Relaxed point defects in Tl4HgI6 (P4/mnc)

Each is one defect in a periodic cell, named by the atoms that it adds and removes. Nearby atoms may have rearranged, and its site needn't be the most stable one. Unless it was free, the lattice is the bulk crystal's, which may come from another functional.

One I vacancy (Hg6I35Tl24, net moment 1 μB), relaxed in r2SCAN+rVV10:
65
Lattice="9.3203 0 -9.2958 0 9.3203 -9.2958 18.6406 18.6406 -9.2958" pbc="T T T"
I 26.418 24.731 -23.269
Hg 23.176 23.226 -23.208
I 18.646 18.642 -21.267
Tl 21.945 20 -20.859
Tl 26.668 21.843 -20.933
Tl 19.967 24.777 -20.862
I 13.953 13.973 -20.528
I 23.344 23.319 -20.508
I 17.272 15.59 -18.59
I 21.704 17.285 -18.577
Hg 18.609 18.637 -18.559
I 15.58 19.994 -18.576
I 19.991 21.708 -18.562
I 24.947 19.995 -18.525
I 17.301 24.934 -18.526
Hg 9.324 9.331 -18.274
I 13.958 13.966 -16.624
Tl 17.275 12.608 -16.292
Tl 20 15.338 -16.288
Tl 15.332 17.299 -16.283
Tl 24.611 17.251 -16.252
Tl 12.605 20 -16.289
Tl 21.931 19.979 -16.277
Tl 12.679 10.702 -16.212
Tl 10.705 15.342 -16.212
Tl 17.273 21.947 -16.235
I 18.638 18.635 -15.858
I 12.538 7.774 -13.966
I 6.082 10.895 -13.97
I 10.849 12.552 -13.969
I 15.339 10.935 -13.918
I 20.258 12.639 -13.912
Hg 14.126 14.108 -13.92
I 7.702 15.327 -13.915
I 17.034 15.324 -13.937
I 12.651 17.031 -13.916
I 21.967 17.026 -13.939
I 15.304 20.259 -13.931
I 9.313 9.333 -11.952
I 18.645 18.639 -12.007
Tl 10.66 6.036 -11.643
Tl 6.03 7.948 -11.634
Tl 15.293 7.964 -11.628
Tl 3.187 10.591 -11.593
Tl 12.594 10.694 -11.629
Tl 7.973 12.609 -11.589
Tl 17.289 12.623 -11.578
Tl 10.686 15.315 -11.612
Tl 15.459 17.36 -11.582
I 13.967 13.974 -11.222
I 7.972 6.271 -9.254
I 12.367 7.965 -9.277
Hg 9.257 9.226 -9.252
I 6.255 10.656 -9.263
I 10.666 12.394 -9.274
I 10.666 3.015 -9.23
I 3.024 7.982 -9.214
I 4.658 4.677 -7.326
I 13.999 13.995 -7.326
Tl 7.975 3.38 -6.968
Tl 1.362 5.968 -6.933
Tl 6 7.968 -6.906
I 9.332 9.336 -6.548
I 1.621 3.306 -4.646
Hg 4.702 4.489 -4.628
